Relaxed structures: In0.1875Al0.125Ga0.6875As0.75P0.25/Al0.4375Ga0.5625As0.8125P0.1875 on GaAs(001)

Each layer is strained to the substrate's lattice, and an alloy is one quasirandom cell.

A superlattice of the two layers (Al15As36Ga29In4P12), relaxed in r2SCAN:
96
Lattice="7.9917 0 0 0 7.9917 0 0 0 33.886" pbc="T T T"
Ga 0.038 4.043 0.73
In 0.043 7.95 0.716
Ga 3.952 4.01 0.759
Ga 3.937 7.971 0.782
P 1.998 4.022 2.109
As 5.988 4.023 2.138
P 2.068 7.966 2.219
As 5.914 7.97 2.219
Ga 2.019 2.026 3.438
Ga 1.996 5.962 3.532
Ga 5.968 2.019 3.554
Al 6.013 5.976 3.623
As 0.041 2.081 4.858
P 0.031 5.912 4.897
As 3.948 2.003 4.95
As 3.977 5.997 5.005
Al 0.035 4.023 6.328
Ga 3.921 0.023 6.426
Ga 3.965 3.98 6.376
In 0.068 7.972 6.387
As 5.997 3.914 7.713
As 5.904 0.092 7.837
As 2.004 4.002 7.817
P 2.086 7.988 7.926
Ga 2.03 1.986 9.241
Ga 5.957 2.043 9.285
Ga 2.047 6.008 9.255
In 5.959 5.958 9.305
As 0.017 2.081 10.626
As 0.12 5.911 10.723
As 3.971 2.012 10.759
As 3.887 5.991 10.849
In 0.045 0.03 12.201
Ga 3.936 0.018 12.23
Ga 0.083 3.969 12.177
Ga 3.925 3.984 12.23
P 1.99 3.974 13.613
As 6.013 4.003 13.554
P 2.08 0.016 13.688
As 5.905 7.991 13.677
Ga 2.019 2.009 14.979
Ga 5.98 2.036 15.019
Ga 1.983 5.979 14.963
Al 6.031 5.963 15.036
As 0.018 2.006 16.393
As 3.985 2.031 16.445
P 0.029 5.981 16.358
As 3.985 5.954 16.396
Al 0.008 7.935 17.727
Al 0.055 4.048 17.769
Ga 3.993 7.967 17.79
Al 3.942 4.017 17.874
P 1.967 4.014 19.198
As 6.024 4.014 19.176
As 1.977 7.975 19.179
As 6.019 7.971 19.184
Al 1.979 2.036 20.534
Al 6.012 2.006 20.575
Ga 1.95 5.958 20.589
Ga 6.045 5.983 20.633
As 0.014 2.01 21.984
As 3.982 2.014 21.951
P 0.017 5.977 21.99
As 3.982 5.977 21.977
Ga 0.009 7.943 23.335
Ga 3.989 0.001 23.358
Al 0.043 4.036 23.381
Ga 3.948 3.993 23.41
P 1.99 4.001 24.768
As 5.999 3.997 24.764
As 1.992 7.984 24.764
As 6.001 7.987 24.763
Ga 1.99 2.038 26.136
Ga 1.998 5.951 26.142
Al 5.999 2.003 26.179
Ga 5.992 5.987 26.182
As 0.01 2.011 27.588
As 3.983 2.005 27.578
As 0.012 5.976 27.587
As 3.981 5.983 27.577
Al 0.038 3.993 29.029
Al 3.949 4.001 29.006
Al 0.009 7.988 28.979
Ga 3.983 7.98 28.992
P 2.008 3.998 30.377
As 5.973 3.992 30.386
As 1.986 7.985 30.415
As 6.001 7.986 30.41
Al 5.966 2.009 31.817
Al 2.014 2.056 31.758
Ga 1.969 5.931 31.781
Ga 6.018 5.971 31.831
As 0.015 2.101 33.142
P 0.016 5.892 33.135
As 3.967 1.994 33.244
As 3.974 5.991 33.215
